Relaxed point defects in Zn3Si2P2Se4 (I-42d)

Each is one defect in a periodic cell, named by the atoms that it adds and removes. Nearby atoms may have rearranged, and its site needn't be the most stable one. Unless it was free, the lattice is the bulk crystal's, which may come from another functional.

One interstitial P atom (P17Se32Si16Zn24, charge +2, atomic moments summing to 0.6 μB), relaxed in r2SCAN:
89
Lattice="0 10.8175 0 10.8175 5.4088 0 2.7044 -2.7044 -16.1724" pbc="T T T"
Zn 13.395 8.222 -16.082
P 4.885 0.723 -15.537
Se 6.753 6.52 -14.853
Se 4.06 4.303 -14.833
Se 9.5 4.269 -14.817
Se 12.137 6.524 -14.835
Se 9.513 9.635 -14.827
Se 12.138 11.991 -14.825
Se 4.006 -1.289 -14.688
Se 6.989 1.337 -14.607
Zn 10.801 2.704 -13.418
Si 2.689 5.433 -13.373
Si 8.117 5.404 -13.371
Zn 10.83 8.086 -13.4
Si 2.633 0.048 -13.291
Zn 5.303 2.816 -13.324
Zn 5.546 7.973 -13.332
Si 8.23 10.692 -13.275
P 3.991 1.356 -12.069
P 12.192 4.049 -12.077
P 6.819 4.091 -12.069
P 9.415 6.744 -12.095
P 3.99 6.756 -12.084
P 6.829 9.44 -12.058
P 12.226 9.468 -12.109
P 9.444 12.15 -12.069
Si 2.687 2.72 -10.803
Si 8.101 2.691 -10.823
Si 2.703 8.123 -10.813
Si 8.132 8.083 -10.791
Zn 5.407 10.815 -10.755
Zn 5.404 5.423 -10.735
Zn 10.795 5.4 -10.745
Zn 10.853 10.805 -10.738
Se 6.72 1.566 -9.39
Se 4.073 3.845 -9.375
Se 9.475 3.825 -9.383
Se 6.734 6.981 -9.358
Se 12.128 6.979 -9.382
Se 4.083 9.254 -9.387
Se 9.492 9.252 -9.371
Se 12.151 12.394 -9.375
Zn 2.69 0 -8.074
Zn 2.693 5.409 -8.061
Zn 8.105 5.397 -8.063
Zn 8.093 10.817 -8.065
Se 4.249 1.382 -6.773
Se 6.536 4.022 -6.767
Se 4.261 6.786 -6.772
Se 9.661 6.785 -6.769
Se 6.499 9.446 -6.788
Se 11.933 9.437 -6.771
Se 9.658 12.204 -6.777
Se 11.933 14.839 -6.795
Zn 2.678 2.7 -5.396
Si 10.796 5.388 -5.353
Zn 2.696 8.136 -5.41
Zn 8.052 8.104 -5.42
Zn 8.091 13.508 -5.374
Si 5.396 5.404 -5.343
Si 5.383 10.822 -5.334
Si 10.788 10.817 -5.348
P 1.336 1.271 -4.086
P 4.051 4.093 -4.076
P 9.455 4.097 -4.064
P 1.334 6.726 -4.097
P 6.729 6.701 -4.058
P 4.039 9.521 -4.056
P 9.392 9.53 -4.11
P 6.73 12.112 -4.056
Si 2.726 5.445 -2.882
Zn 10.653 7.99 -2.899
Si 8.087 5.391 -2.818
Si 2.683 10.816 -2.797
Si 8.077 10.818 -2.791
Zn 5.391 2.699 -2.74
Zn 5.389 8.12 -2.738
Zn 10.799 13.505 -2.747
Se 1.261 4.177 -1.597
Se 6.962 4.022 -1.345
Se 3.779 6.776 -1.332
Se 9.199 6.78 -1.344
Se 1.576 9.414 -1.343
Se 6.953 9.441 -1.332
Se 3.819 12.198 -1.332
Se 9.191 12.229 -1.348
Zn 5.516 5.552 -0.174
Zn 10.723 16.11 -0.187
Zn 5.402 10.814 -0.006

One interstitial P atom (P17Se32Si16Zn24, charge -2, atomic moments summing to 0.4 μB), relaxed in r2SCAN:
89
Lattice="0 10.8175 0 10.8175 5.4088 0 2.7044 -2.7044 -16.1724" pbc="T T T"
Zn 2.744 8.053 -16.168
Zn 8.095 2.76 -16.132
Zn 8.177 8.121 -16.143
Zn 13.282 8.437 -16.127
P 11.492 7.36 -15.234
Se 12.867 5.634 -15.107
Se 4.416 9.248 -14.913
Se 6.645 1.229 -14.82
Se 9.569 4.245 -14.799
Se 4.088 4.341 -14.797
Se 6.849 6.483 -14.841
Se 9.386 9.786 -14.786
Se 12.141 11.951 -14.82
Zn 5.347 2.745 -13.383
Zn 10.852 2.681 -13.389
Si 8.195 5.398 -13.371
Si 8.012 10.883 -13.377
Si 2.7 5.438 -13.346
Zn 5.545 7.905 -13.327
Zn 10.794 8.227 -13.303
Si 3.127 -0.409 -13.212
P 3.969 1.389 -12.074
P 12.274 3.986 -12.051
P 6.832 4.086 -12.108
P 9.434 6.78 -12.07
P 6.795 9.466 -12.076
P 9.368 12.184 -12.097
P 4.001 6.725 -12.025
P 12.215 9.555 -12.032
Zn 5.361 0.024 -10.792
Si 8.103 2.731 -10.833
Si 2.726 2.771 -10.832
Zn 10.881 5.417 -10.814
Si 2.699 8.083 -10.766
Si 8.117 8.128 -10.832
Zn 5.414 5.375 -10.738
Zn 10.79 10.882 -10.745
Se 6.737 1.584 -9.39
Se 9.487 3.875 -9.406
Se 6.717 7.008 -9.389
Se 12.142 7.019 -9.41
Se 4.073 9.265 -9.355
Se 9.488 9.27 -9.384
Se 4.08 3.867 -9.315
Se 12.126 12.393 -9.305
Zn 2.669 0.03 -8.125
Zn 2.689 5.413 -8.06
Zn 8.088 5.43 -8.112
Zn 8.096 10.828 -8.104
Se 4.207 1.418 -6.803
Se 6.501 4.068 -6.808
Se 4.248 6.813 -6.784
Se 9.634 6.847 -6.821
Se 11.931 9.441 -6.779
Se 6.51 9.479 -6.789
Se 9.652 12.197 -6.781
Se 11.898 14.918 -6.796
Zn 2.669 2.732 -5.368
Zn 8.065 2.735 -5.438
Si 10.771 5.495 -5.359
Zn 2.651 8.145 -5.445
Zn 8.072 8.142 -5.401
Si 5.343 10.86 -5.376
Si 5.362 5.427 -5.339
Si 10.792 10.815 -5.343
P 9.408 4.174 -4.163
P 4.015 4.136 -4.055
P 1.347 6.712 -4.125
P 6.717 6.72 -4.104
P 9.432 9.532 -4.08
P 3.975 9.564 -4.139
P 6.7 12.156 -4.137
P 1.302 1.356 -4.045
Zn 5.324 8.148 -2.857
Si 8.059 10.876 -2.89
Zn 10.801 13.587 -2.927
Zn 5.382 2.723 -2.76
Si 2.661 5.443 -2.775
Si 8.06 5.417 -2.838
Si 2.665 10.843 -2.816
Zn 10.781 8.173 -2.683
Se 9.154 12.394 -1.603
Se 1.532 9.4 -1.456
Se 6.878 9.465 -1.519
Se 6.898 4.087 -1.359
Se 9.239 6.72 -1.382
Se 3.845 6.82 -1.362
Se 3.854 12.184 -1.376
Se 1.433 4.198 -1.301

One interstitial Zn atom (P16Se32Si16Zn25, charge +2), loosely relaxed in r2SCAN:
89
Lattice="0 10.8175 0 10.8175 5.4088 0 2.7044 -2.7044 -16.1724" pbc="T T T"
Zn 10.823 10.803 -16.15
Zn 2.819 2.593 -16.067
Zn 8.032 2.792 -16.06
Se 4.124 -1.145 -14.808
Se 6.752 1.117 -14.832
Se 4.103 4.257 -14.829
Se 9.501 4.284 -14.825
Se 6.73 6.51 -14.813
Se 12.172 6.502 -14.83
Se 9.4 9.491 -14.739
Se 12.265 12.107 -14.741
Si 2.732 -0.027 -13.359
Zn 5.429 2.686 -13.397
Zn 10.767 2.78 -13.353
Si 8.122 5.405 -13.356
Zn 10.91 8.001 -13.357
Zn 5.43 8.09 -13.421
Si 2.759 5.343 -13.329
Si 8.092 10.851 -13.326
P 4.02 1.332 -12.098
P 6.832 4.044 -12.097
P 12.248 4.056 -12.077
P 4.023 6.742 -12.097
P 9.427 6.727 -12.074
P 12.237 9.443 -12.089
P 6.826 9.452 -12.097
P 9.434 12.158 -12.086
Si 2.73 2.68 -10.813
Si 8.121 2.697 -10.812
Zn 5.429 5.392 -10.764
Si 2.716 8.089 -10.818
Si 8.135 8.104 -10.821
Zn 5.413 10.797 -10.761
Zn 10.834 10.798 -10.755
Zn 10.837 5.39 -10.738
Se 6.747 1.549 -9.386
Se 4.102 3.826 -9.385
Se 9.504 3.819 -9.373
Se 6.753 6.968 -9.391
Se 12.167 6.966 -9.372
Se 4.099 9.221 -9.385
Se 9.508 9.238 -9.382
Se 12.162 12.361 -9.382
Zn 2.73 -0.021 -8.072
Zn 2.728 5.389 -8.06
Zn 8.128 5.402 -8.073
Zn 8.131 10.809 -8.068
Se 4.285 1.367 -6.763
Se 1.138 4.021 -6.767
Se 6.562 4.017 -6.764
Se 4.302 6.774 -6.771
Se 9.689 6.779 -6.76
Se 1.155 9.426 -6.762
Se 6.564 9.427 -6.762
Se 9.69 12.191 -6.756
Zn 2.7 2.69 -5.391
Zn 2.731 8.092 -5.392
Zn 8.118 8.097 -5.375
Zn 8.117 13.509 -5.386
Si 5.42 5.388 -5.329
Si 10.833 5.4 -5.336
Si 5.413 10.798 -5.335
Si 10.827 10.81 -5.327
P 1.357 1.284 -4.054
P 4.051 4.099 -4.068
P 9.484 4.088 -4.059
P 1.383 6.685 -4.066
P 4.07 9.502 -4.057
P 9.476 9.504 -4.05
P 6.765 12.104 -4.057
P 6.768 6.69 -4.046
Zn 5.333 2.625 -2.791
Si 2.719 5.394 -2.779
Si 8.175 5.429 -2.82
Si 2.716 10.803 -2.802
Si 8.077 10.768 -2.816
Zn 10.919 13.571 -2.791
Zn 5.409 8.095 -2.734
Zn 10.834 8.105 -2.734
Se 6.824 4.122 -1.407
Se 9.426 12.078 -1.405
Se 1.602 3.995 -1.334
Se 3.833 6.792 -1.33
Se 9.254 6.777 -1.317
Se 1.6 9.433 -1.324
Se 6.998 9.415 -1.32
Se 3.837 12.17 -1.323
Zn 0.114 0.088 -0.09
Zn 5.325 10.696 -0.091

One interstitial Zn atom (P16Se32Si16Zn25, charge +1, atomic moments summing to 0.4 μB), loosely relaxed in r2SCAN:
89
Lattice="0 10.8175 0 10.8175 5.4088 0 2.7044 -2.7044 -16.1724" pbc="T T T"
Zn 8.04 2.775 -16.06
Zn 10.85 10.798 -16.144
Zn 2.852 2.613 -16.017
Se 4.12 -1.148 -14.807
Se 6.745 1.124 -14.819
Se 4.145 4.27 -14.796
Se 9.501 4.28 -14.825
Se 6.733 6.521 -14.814
Se 12.179 6.502 -14.827
Se 9.406 9.486 -14.739
Se 12.257 12.128 -14.735
Si 2.73 -0.028 -13.359
Zn 5.431 2.685 -13.379
Zn 10.766 2.782 -13.353
Si 8.119 5.405 -13.362
Zn 10.909 8.004 -13.364
Zn 5.429 8.091 -13.422
Si 2.769 5.347 -13.329
Si 8.098 10.85 -13.33
P 4.016 1.328 -12.091
P 6.837 4.047 -12.09
P 12.245 4.06 -12.073
P 4.03 6.74 -12.091
P 9.423 6.73 -12.081
P 12.242 9.443 -12.094
P 6.827 9.451 -12.098
P 9.434 12.16 -12.084
Si 2.722 2.683 -10.817
Si 8.128 2.693 -10.812
Zn 5.428 5.391 -10.759
Si 2.717 8.086 -10.823
Si 8.138 8.108 -10.823
Zn 5.415 10.794 -10.763
Zn 10.838 10.799 -10.762
Zn 10.82 5.389 -10.745
Se 6.745 1.552 -9.391
Se 4.095 3.828 -9.387
Se 9.503 3.818 -9.369
Se 6.757 6.969 -9.392
Se 12.14 6.975 -9.393
Se 4.096 9.217 -9.39
Se 9.502 9.251 -9.383
Se 12.162 12.361 -9.384
Zn 2.695 -0.028 -8.109
Zn 2.726 5.393 -8.056
Zn 8.128 5.398 -8.069
Zn 8.121 10.816 -8.06
Se 4.237 1.351 -6.818
Se 1.137 4.022 -6.773
Se 6.562 4.01 -6.759
Se 4.303 6.772 -6.768
Se 9.686 6.77 -6.764
Se 1.151 9.424 -6.764
Se 6.543 9.447 -6.77
Se 9.69 12.184 -6.75
Zn 2.704 2.683 -5.406
Zn 2.727 8.094 -5.386
Zn 8.107 8.109 -5.385
Zn 8.111 13.491 -5.367
Si 5.421 5.385 -5.322
Si 10.834 5.4 -5.324
Si 5.375 10.821 -5.339
Si 10.825 10.8 -5.315
P 1.36 1.291 -4.053
P 4.048 4.092 -4.068
P 9.486 4.082 -4.057
P 1.379 6.685 -4.063
P 6.772 6.694 -4.051
P 4.07 9.498 -4.056
P 9.464 9.492 -4.06
P 6.741 12.083 -4.073
Si 8.088 10.793 -2.852
Zn 5.338 2.615 -2.797
Si 2.715 5.389 -2.779
Si 8.179 5.428 -2.834
Si 2.721 10.804 -2.805
Zn 10.906 13.555 -2.77
Zn 5.429 8.11 -2.734
Zn 10.827 8.11 -2.74
Se 6.829 4.108 -1.397
Se 1.601 3.998 -1.325
Se 3.847 6.781 -1.334
Se 9.25 6.779 -1.324
Se 1.594 9.434 -1.326
Se 7.017 9.436 -1.339
Se 9.488 12.068 -1.334
Se 3.848 12.165 -1.319
Zn 0.101 0.087 -0.094
Zn 5.35 10.694 -0.096

One interstitial Si atom (P16Se32Si17Zn24, charge +4), loosely relaxed in r2SCAN:
89
Lattice="0 10.8175 0 10.8175 5.4088 0 2.7044 -2.7044 -16.1724" pbc="T T T"
Si 10.836 10.814 -16.149
Zn 2.886 2.566 -15.941
Zn 7.962 2.831 -15.941
Se 4.102 -1.156 -14.804
Se 6.717 1.099 -14.818
Se 4.134 4.293 -14.818
Se 9.5 4.314 -14.831
Se 6.738 6.544 -14.804
Se 12.167 6.483 -14.839
Se 9.468 9.546 -14.809
Se 12.2 12.075 -14.797
Zn 5.424 2.697 -13.364
Zn 5.424 8.107 -13.423
Si 2.727 -0.03 -13.347
Zn 10.706 2.83 -13.326
Si 2.771 5.286 -13.288
Si 8.117 5.425 -13.346
Zn 10.964 7.977 -13.344
Si 8.069 10.919 -13.283
P 4.014 1.335 -12.092
P 12.243 4.049 -12.079
P 6.829 4.062 -12.088
P 3.992 6.757 -12.124
P 9.422 6.758 -12.085
P 12.226 9.434 -12.061
P 6.843 9.459 -12.112
P 9.433 12.181 -12.057
Si 2.73 2.667 -10.782
Si 8.113 2.728 -10.779
Zn 5.411 5.403 -10.762
Si 2.702 8.087 -10.803
Si 8.143 8.123 -10.806
Zn 5.421 10.818 -10.755
Zn 10.83 5.408 -10.746
Zn 10.836 10.811 -10.727
Se 6.745 1.558 -9.37
Se 4.105 3.832 -9.379
Se 9.509 3.849 -9.363
Se 6.745 6.982 -9.4
Se 12.157 6.958 -9.36
Se 4.106 9.224 -9.399
Se 9.517 9.247 -9.37
Se 12.154 12.372 -9.362
Zn 2.733 -0.027 -8.072
Zn 2.724 5.389 -8.051
Zn 8.112 5.415 -8.064
Zn 8.128 10.808 -8.056
Se 4.278 1.369 -6.761
Se 6.551 4.015 -6.763
Se 1.153 9.427 -6.76
Se 9.694 12.196 -6.758
Se 1.141 4.023 -6.743
Se 4.289 6.774 -6.745
Se 9.676 6.796 -6.744
Se 6.569 9.412 -6.743
Zn 2.704 2.687 -5.374
Zn 2.709 8.091 -5.373
Zn 8.117 13.51 -5.412
Si 5.415 5.377 -5.325
Si 10.84 5.413 -5.348
Zn 8.114 8.093 -5.339
Si 5.393 10.787 -5.345
Si 10.818 10.82 -5.324
P 9.491 4.079 -4.075
P 6.751 12.112 -4.076
P 1.35 1.287 -4.042
P 4.056 4.099 -4.037
P 1.365 6.677 -4.031
P 6.758 6.655 -4.006
P 4.064 9.497 -4.046
P 9.475 9.533 -4.011
Zn 5.289 2.566 -2.801
Si 2.715 5.392 -2.754
Si 8.234 5.438 -2.837
Si 2.709 10.802 -2.805
Si 8.012 10.758 -2.836
Zn 10.952 13.625 -2.8
Zn 5.393 8.079 -2.73
Zn 10.838 8.114 -2.727
Se 1.578 4.009 -1.308
Se 6.854 4.066 -1.322
Se 3.843 6.78 -1.305
Se 9.236 6.794 -1.307
Se 1.614 9.428 -1.303
Se 7.001 9.4 -1.313
Se 9.385 12.129 -1.32
Se 3.804 12.179 -1.303
Zn 0.141 0.141 -0.163
Zn 5.281 10.65 -0.172

One interstitial Si atom (P16Se32Si17Zn24, charge +3, atomic moments summing to 0.6 μB), loosely relaxed in r2SCAN:
89
Lattice="0 10.8175 0 10.8175 5.4088 0 2.7044 -2.7044 -16.1724" pbc="T T T"
Si 10.711 10.858 -16.095
Zn 2.839 2.589 -15.98
Zn 8.016 2.806 -16.036
Se 4.115 -1.169 -14.799
Se 6.772 1.091 -14.831
Se 4.138 4.255 -14.808
Se 9.512 4.277 -14.822
Se 6.729 6.509 -14.795
Se 12.177 6.473 -14.822
Se 9.41 9.391 -14.669
Se 12.291 12.058 -14.733
Zn 5.45 2.666 -13.379
Zn 5.429 8.084 -13.403
Si 2.741 -0.045 -13.34
Zn 10.751 2.776 -13.338
Si 2.806 5.3 -13.276
Si 8.131 5.398 -13.347
Zn 10.98 7.93 -13.283
Si 8.093 10.849 -13.293
P 4.033 1.317 -12.086
P 6.845 4.034 -12.09
P 12.251 4.034 -12.071
P 4.036 6.732 -12.07
P 6.835 9.437 -12.086
P 12.262 9.425 -12.052
P 9.444 12.146 -12.066
P 9.43 6.708 -12.049
Si 2.749 2.657 -10.78
Si 8.128 2.694 -10.793
Si 2.717 8.076 -10.797
Si 8.144 8.097 -10.799
Zn 5.451 5.376 -10.74
Zn 10.846 5.37 -10.716
Zn 5.422 10.784 -10.746
Zn 10.849 10.789 -10.735
Se 6.745 1.548 -9.38
Se 4.11 3.823 -9.361
Se 9.506 3.814 -9.351
Se 6.754 6.969 -9.374
Se 12.167 6.954 -9.356
Se 4.101 9.216 -9.377
Se 9.515 9.238 -9.368
Se 12.156 12.361 -9.365
Zn 2.733 -0.026 -8.062
Zn 8.129 5.407 -8.057
Zn 8.129 10.816 -8.066
Zn 2.721 5.39 -8.05
Se 4.272 1.384 -6.763
Se 6.545 4.033 -6.757
Se 4.27 6.797 -6.759
Se 9.684 6.805 -6.757
Se 1.147 9.437 -6.761
Se 6.548 9.442 -6.774
Se 9.681 12.209 -6.756
Se 11.935 9.45 -6.749
Zn 2.689 2.706 -5.393
Zn 8.115 2.714 -5.398
Zn 2.705 8.113 -5.37
Zn 8.115 8.146 -5.389
Si 5.404 5.415 -5.335
Si 10.839 5.426 -5.346
Si 5.397 10.808 -5.346
Si 10.809 10.84 -5.316
P 4.024 4.132 -4.071
P 9.481 4.117 -4.078
P 6.756 6.737 -4.073
P 6.751 12.123 -4.074
P 1.347 1.308 -4.046
P 1.351 6.71 -4.035
P 4.062 9.52 -4.05
P 9.463 9.546 -4.02
Si 8.184 5.491 -2.884
Zn 5.274 2.608 -2.841
Si 2.699 5.416 -2.764
Si 2.707 10.823 -2.805
Si 8.027 10.79 -2.812
Zn 10.908 13.632 -2.783
Zn 5.395 8.104 -2.735
Zn 10.821 8.124 -2.725
Se 6.783 4.18 -1.519
Se 1.572 4.023 -1.318
Se 3.832 6.802 -1.317
Se 9.23 6.798 -1.32
Se 1.607 9.443 -1.316
Se 6.991 9.421 -1.311
Se 9.362 12.147 -1.316
Se 3.821 12.192 -1.313
Zn 0.116 0.123 -0.142
Zn 5.279 10.664 -0.127

Se in place of one Zn atom (P16Se33Si16Zn23, charge +1, atomic moments summing to 0.6 μB), relaxed in r2SCAN:
88
Lattice="0 10.8175 0 10.8175 5.4088 0 2.7044 -2.7044 -16.1724" pbc="T T T"
Zn 2.706 2.714 -16.14
Zn 8.158 2.675 -16.111
Zn 13.497 2.726 -16.119
Zn 8.109 8.108 -16.137
Se 12.153 6.547 -14.853
Se 9.487 9.678 -14.852
Se 12.135 11.957 -14.851
Se 4.085 -1.137 -14.846
Se 6.738 1.134 -14.846
Se 4.079 4.278 -14.848
Se 9.507 4.275 -14.843
Se 6.734 6.541 -14.85
Zn 5.404 2.706 -13.455
Zn 10.819 8.114 -13.458
Si 2.708 -0.002 -13.403
Zn 10.82 2.704 -13.445
Si 2.7 5.42 -13.404
Si 8.117 5.408 -13.405
Zn 5.41 8.112 -13.449
Si 8.114 10.814 -13.401
P 4.006 1.345 -12.141
P 6.813 4.057 -12.147
P 12.229 4.055 -12.132
P 4.004 6.761 -12.133
P 9.418 6.759 -12.141
P 6.815 9.465 -12.136
P 12.224 9.473 -12.147
P 9.413 12.165 -12.136
Si 2.706 2.708 -10.891
Si 8.102 2.696 -10.88
Si 2.707 8.113 -10.862
Si 8.121 8.116 -10.878
Zn 5.408 -0.005 -10.811
Zn 5.413 5.403 -10.821
Zn 10.827 5.416 -10.818
Zn 10.824 10.822 -10.814
Se 6.737 1.56 -9.418
Se 4.091 3.819 -9.443
Se 9.484 3.844 -9.449
Se 6.742 6.973 -9.44
Se 12.135 7.013 -9.442
Se 4.07 9.259 -9.409
Se 9.492 9.254 -9.424
Se 12.157 12.379 -9.41
Zn 2.653 0.011 -8.152
Zn 2.755 5.411 -8.139
Zn 8.111 5.406 -8.12
Zn 8.112 10.811 -8.125
Se 11.683 4.195 -6.999
Se 4.519 6.637 -6.957
Se 4.221 1.331 -6.752
Se 6.63 3.943 -6.773
Se 1.188 4.073 -6.754
Se 9.593 6.874 -6.777
Se 6.536 9.441 -6.766
Se 9.693 12.186 -6.772
Zn 2.702 2.703 -5.359
Si 5.486 5.346 -5.374
Si 10.737 5.468 -5.382
Zn 8.097 8.163 -5.351
Zn 8.13 13.466 -5.355
Si 5.389 10.791 -5.344
Si 10.839 10.837 -5.345
Se 2.648 8.171 -5.178
P 1.329 1.287 -4.078
P 4.085 4.107 -4.074
P 9.458 4.117 -4.07
P 6.774 6.69 -4.065
P 9.5 9.555 -4.037
P 6.728 12.072 -4.037
P 1.339 6.703 -3.863
P 4.08 9.505 -3.863
Si 8.119 5.406 -2.778
Si 8.116 10.817 -2.759
Zn 5.415 2.707 -2.724
Si 2.802 5.365 -2.714
Zn 10.815 8.1 -2.731
Si 2.62 10.853 -2.716
Zn 5.481 8.003 -2.635
Zn 10.754 13.62 -2.641
Se 1.56 4.031 -1.336
Se 6.979 4.029 -1.338
Se 3.871 6.764 -1.264
Se 9.256 6.783 -1.334
Se 6.986 9.44 -1.31
Se 1.551 9.45 -1.273
Se 3.846 12.196 -1.331
Se 9.24 12.198 -1.309

Se in place of one Si atom (P16Se33Si15Zn24, charge +2), loosely relaxed in r2SCAN:
88
Lattice="0 10.8175 0 10.8175 5.4088 0 2.7044 -2.7044 -16.1724" pbc="T T T"
Se 4.09 -1.164 -14.864
Se 6.735 1.112 -14.861
Se 9.48 4.252 -14.874
Se 6.728 6.54 -14.854
Se 12.14 11.911 -14.899
Se 4.08 4.193 -14.84
Se 12.152 6.53 -14.814
Se 9.468 9.66 -14.841
Zn 10.76 2.613 -13.534
Si 2.659 5.323 -13.466
Zn 5.448 8.144 -13.477
Zn 10.797 8.11 -13.454
Si 2.75 -0.009 -13.418
Zn 5.419 2.628 -13.436
Si 8.114 5.398 -13.427
Si 8.093 10.798 -13.4
P 4.047 6.651 -12.253
P 6.819 4.045 -12.167
P 12.156 4.026 -12.248
P 4.039 1.273 -12.061
P 9.423 6.732 -12.143
P 12.22 9.432 -12.116
P 6.8 9.464 -12.084
P 9.404 12.143 -12.129
Si 2.719 2.67 -10.853
Si 8.15 2.746 -10.89
Se 2.779 8.09 -10.937
Si 8.118 8.078 -10.875
Zn 5.425 5.361 -10.809
Zn 10.848 5.397 -10.811
Zn 10.805 10.786 -10.808
Zn 5.508 10.847 -10.655
Se 6.786 1.686 -9.402
Se 4.063 3.855 -9.415
Se 9.531 3.857 -9.438
Se 6.748 6.927 -9.44
Se 12.213 6.889 -9.407
Se 9.497 9.209 -9.411
Se 12.092 12.389 -9.352
Se 4.633 9.457 -8.753
Zn 8.173 10.892 -8.234
Zn 2.697 5.391 -8.055
Zn 8.133 5.39 -8.109
Zn 2.82 0.113 -7.914
Se 6.347 9.624 -6.976
Se 6.557 4.063 -6.779
Se 9.713 6.762 -6.809
Se 11.93 9.438 -6.767
Se 1.188 9.478 -6.774
Se 9.695 12.203 -6.824
Se 4.228 1.613 -6.659
Se 4.251 6.772 -6.749
Zn 8.107 2.732 -5.407
Zn 2.684 8.105 -5.361
Zn 2.614 2.787 -5.26
Si 5.386 5.395 -5.317
Si 10.825 5.396 -5.318
Zn 8.228 7.904 -5.3
Si 10.807 10.83 -5.345
Si 5.273 10.945 -5.309
P 9.451 4.109 -4.064
P 1.321 6.712 -4.051
P 4.019 9.548 -4.061
P 9.402 9.537 -4.116
P 6.759 12.12 -4.09
P 1.301 1.303 -4.02
P 4.039 4.142 -4.008
P 6.714 6.703 -4.041
Si 2.684 5.439 -2.761
Si 8.099 5.404 -2.777
Si 2.669 10.829 -2.762
Si 8.073 10.813 -2.791
Zn 5.394 2.7 -2.734
Zn 5.374 8.14 -2.729
Zn 10.744 8.128 -2.739
Zn 10.791 13.526 -2.725
Se 1.527 4.028 -1.361
Se 6.965 4.019 -1.346
Se 3.826 6.805 -1.315
Se 9.222 6.78 -1.324
Se 1.552 9.43 -1.33
Se 6.955 9.437 -1.345
Se 3.837 12.194 -1.335
Se 9.227 12.174 -1.348
Zn 5.39 5.392 -0.026
Zn 10.809 5.398 -0.027
Zn 5.395 10.816 -0.015
Zn 10.793 10.793 -0.035

Se in place of one Si atom (P16Se33Si15Zn24, charge +1, atomic moments summing to 0.6 μB), relaxed in r2SCAN:
88
Lattice="0 10.8175 0 10.8175 5.4088 0 2.7044 -2.7044 -16.1724" pbc="T T T"
Se 4.083 -1.127 -14.881
Se 6.75 1.139 -14.853
Se 9.493 4.265 -14.86
Se 6.746 6.549 -14.868
Se 12.149 11.951 -14.886
Se 4.083 4.246 -14.833
Se 12.149 6.579 -14.849
Se 9.484 9.679 -14.845
Zn 10.786 2.65 -13.502
Zn 5.451 8.164 -13.512
Si 2.739 0.045 -13.445
Zn 5.431 2.683 -13.446
Si 2.67 5.381 -13.439
Si 8.118 5.41 -13.421
Zn 10.81 8.133 -13.445
Si 8.116 10.821 -13.399
P 12.164 4.117 -12.247
P 4.074 6.715 -12.247
P 4.021 1.342 -12.108
P 6.825 4.06 -12.146
P 9.407 6.762 -12.145
P 6.811 9.476 -12.122
P 12.214 9.479 -12.106
P 9.421 12.159 -12.113
Si 2.705 2.703 -10.858
Si 8.128 2.723 -10.866
Se 2.701 8.116 -10.888
Si 8.095 8.093 -10.868
Zn 5.451 0.03 -10.755
Zn 5.412 5.389 -10.807
Zn 10.815 5.43 -10.806
Zn 10.789 10.792 -10.747
Se 6.767 1.612 -9.394
Se 4.065 3.862 -9.418
Se 9.498 3.87 -9.429
Se 6.725 6.949 -9.427
Se 12.164 6.954 -9.413
Se 9.461 9.205 -9.403
Se 4.3 9.345 -9.178
Se 11.91 12.27 -9.136
Zn 8.11 5.41 -8.081
Zn 8.108 10.808 -8.124
Zn 2.747 0.045 -8.038
Zn 2.658 5.351 -8.032
Se 6.549 4.039 -6.768
Se 4.246 6.756 -6.766
Se 9.675 6.779 -6.775
Se 1.158 9.465 -6.765
Se 6.503 9.468 -6.799
Se 9.7 12.16 -6.795
Se 4.271 1.441 -6.723
Se 1.126 3.965 -6.716
Zn 8.114 2.726 -5.383
Zn 2.702 8.111 -5.372
Zn 8.1 8.091 -5.395
Zn 2.695 2.699 -5.303
Si 5.398 5.404 -5.316
Si 10.817 5.412 -5.32
Si 5.384 10.842 -5.314
Si 10.826 10.792 -5.312
P 9.468 4.111 -4.057
P 1.349 6.701 -4.055
P 6.75 6.708 -4.059
P 4.052 9.521 -4.053
P 9.444 9.51 -4.064
P 6.774 12.113 -4.064
P 1.337 1.285 -4.025
P 4.063 4.11 -4.03
Si 2.708 5.415 -2.777
Si 8.109 5.411 -2.787
Si 2.7 10.809 -2.769
Si 8.11 10.813 -2.783
Zn 5.42 2.698 -2.727
Zn 5.4 8.111 -2.732
Zn 10.804 8.114 -2.727
Zn 10.812 13.517 -2.736
Se 1.564 4.035 -1.341
Se 6.982 4.031 -1.339
Se 3.84 6.788 -1.324
Se 9.244 6.784 -1.335
Se 1.564 9.427 -1.331
Se 6.969 9.44 -1.342
Se 3.848 12.191 -1.338
Se 9.25 12.189 -1.339
Zn 0.006 0.003 -0.036
Zn 0.009 5.414 -0.036
Zn 5.411 5.403 -0.025
Zn 5.417 10.826 -0.021
